Relaxed surfaces of Zr3SiC (Cmcm)

Miller indices refer to the conventional cell with roughly a = 3.5 Å, b = 11.3 Å, c = 8.9 Å. A slab's termination, or an adsorbate's site, needn't be the most stable one. Unless it was free, the lattice is the bulk crystal's, which may come from another functional.

A (010) slab (8 C, 8 Si and 24 Zr atoms), relaxed in r2SCAN:
40
Lattice="6.9827 0 0 0 8.8208 0 0 0 26.2352" pbc="T T F"
Si 0.006 6.616 7.767
Si 1.749 2.205 7.872
Zr 1.708 4.815 8.831
Zr 1.708 8.416 8.831
Zr 5.267 4.891 8.885
Zr 5.267 8.34 8.885
Zr 3.494 2.205 9.855
Zr 6.978 2.205 9.859
C 3.489 4.442 10.252
C 6.981 4.414 10.284
C 3.489 8.789 10.252
C 6.981 8.818 10.284
Zr 3.502 6.616 10.986
Zr 6.97 6.616 10.975
Zr 1.742 0.406 11.818
Zr 5.236 0.417 11.821
Zr 1.742 4.005 11.818
Zr 5.236 3.993 11.821
Si 0.001 2.205 13.087
Si 3.488 2.205 13.078
Si 1.745 6.616 13.148
Si 5.24 6.616 13.157
Zr 0.004 4.816 14.417
Zr 3.492 4.828 14.414
Zr 0.004 8.415 14.417
Zr 3.492 8.403 14.414
Zr 5.226 2.205 15.249
Zr 1.758 2.205 15.26
C 1.747 0.003 15.951
C 5.24 0.032 15.983
C 1.747 4.407 15.951
C 5.24 4.378 15.983
Zr 1.75 6.616 16.376
Zr 5.234 6.616 16.38
Zr 3.461 0.481 17.35
Zr 3.461 3.93 17.35
Zr 0.038 0.405 17.404
Zr 0.038 4.005 17.404
Si 6.979 6.616 18.363
Si 1.74 2.205 18.468

A (010) slab with H added as an adsorbate (8 C, 1 H, 8 Si and 24 Zr atoms), relaxed in r2SCAN with the first 22 atoms held:
41
Lattice="6.9827 0 0 0 8.8208 0 0 0 26.2352" pbc="T T F"
Si 0.006 6.616 6.517
Si 1.749 2.205 6.622
Zr 1.708 4.815 7.581
Zr 5.267 4.891 7.635
Zr 5.267 8.34 7.635
Zr 1.708 8.416 7.581
Zr 3.494 2.205 8.605
Zr 6.978 2.205 8.609
C 3.489 4.442 9.002
C 6.981 4.414 9.034
C 3.489 8.789 9.002
C 6.981 8.818 9.034
Zr 3.502 6.616 9.736
Zr 6.97 6.616 9.725
Zr 1.742 0.406 10.568
Zr 5.236 0.417 10.571
Zr 1.742 4.005 10.568
Zr 5.236 3.993 10.571
Si 0.001 2.205 11.837
Si 3.488 2.205 11.828
Si 1.745 6.616 11.898
Si 5.24 6.616 11.907
Zr 3.491 8.409 13.143
Zr 0.001 4.819 13.19
Zr 3.491 4.833 13.169
Zr 0.004 8.405 13.193
Zr 1.755 2.203 14.006
Zr 5.228 2.202 13.997
C 1.751 0.003 14.697
C 5.232 0.031 14.722
C 1.746 4.409 14.709
C 5.239 4.381 14.737
Zr 1.843 6.617 15.201
Zr 5.154 6.623 15.2
Zr 0.034 0.419 16.148
Zr 3.457 0.496 16.099
Zr 3.469 3.871 16.096
Zr 0.04 3.987 16.148
H 3.493 7.18 16.34
Si 6.976 6.601 17.076
Si 1.715 2.195 17.246

A (010) slab with H added as an adsorbate (8 C, 1 H, 8 Si and 24 Zr atoms), relaxed in r2SCAN with the first 22 atoms held:
41
Lattice="6.9827 0 0 0 8.8208 0 0 0 26.2352" pbc="T T F"
Si 0.006 6.616 6.517
Si 1.749 2.205 6.622
Zr 1.708 4.815 7.581
Zr 5.267 4.891 7.635
Zr 5.267 8.34 7.635
Zr 1.708 8.416 7.581
Zr 3.494 2.205 8.605
Zr 6.978 2.205 8.609
C 3.489 4.442 9.002
C 6.981 4.414 9.034
C 3.489 8.789 9.002
C 6.981 8.818 9.034
Zr 3.502 6.616 9.736
Zr 6.97 6.616 9.725
Zr 1.742 0.406 10.568
Zr 5.236 0.417 10.571
Zr 1.742 4.005 10.568
Zr 5.236 3.993 10.571
Si 0.001 2.205 11.837
Si 3.488 2.205 11.828
Si 1.745 6.616 11.898
Si 5.24 6.616 11.907
Zr 0.002 4.813 13.182
Zr 3.493 4.823 13.15
Zr 0.002 8.418 13.182
Zr 3.493 8.409 13.15
Zr 1.761 2.205 14.013
Zr 5.221 2.205 14.009
C 1.753 0.003 14.701
C 5.23 0.03 14.731
C 1.753 4.407 14.701
C 5.23 4.381 14.731
Zr 1.808 6.616 15.159
Zr 5.186 6.616 15.169
Zr 0.037 0.419 16.146
Zr 3.458 0.495 16.103
Zr 3.458 3.916 16.103
Zr 0.037 3.992 16.146
H 3.489 6.616 16.353
Si 6.98 6.616 17.071
Si 1.733 2.205 17.227

A (010) slab with H added as an adsorbate (8 C, 1 H, 8 Si and 24 Zr atoms), relaxed in r2SCAN with the first 22 atoms held:
41
Lattice="6.9827 0 0 0 8.8208 0 0 0 26.2352" pbc="T T F"
Si 0.006 6.616 6.517
Si 1.749 2.205 6.622
Zr 1.708 4.815 7.581
Zr 5.267 4.891 7.635
Zr 5.267 8.34 7.635
Zr 1.708 8.416 7.581
Zr 3.494 2.205 8.605
Zr 6.978 2.205 8.609
C 3.489 4.442 9.002
C 6.981 4.414 9.034
C 3.489 8.789 9.002
C 6.981 8.818 9.034
Zr 3.502 6.616 9.736
Zr 6.97 6.616 9.725
Zr 1.742 0.406 10.568
Zr 5.236 0.417 10.571
Zr 1.742 4.005 10.568
Zr 5.236 3.993 10.571
Si 0.001 2.205 11.837
Si 3.488 2.205 11.828
Si 1.745 6.616 11.898
Si 5.24 6.616 11.907
Zr 0.007 4.824 13.171
Zr 3.489 4.835 13.165
Zr 0.007 8.407 13.171
Zr 3.489 8.396 13.165
Zr 1.757 2.205 14.005
Zr 5.239 2.205 14.017
C 1.748 0.005 14.714
C 5.239 0.011 14.712
C 1.748 4.405 14.714
C 5.239 4.399 14.712
Zr 1.74 6.616 15.141
Zr 5.24 6.616 15.148
Zr 0.026 0.441 16.15
Zr 3.46 0.497 16.085
Zr 3.46 3.913 16.085
Zr 0.026 3.97 16.15
H 5.426 2.205 16.273
Si 0.002 6.616 17.122
Si 1.762 2.205 17.238
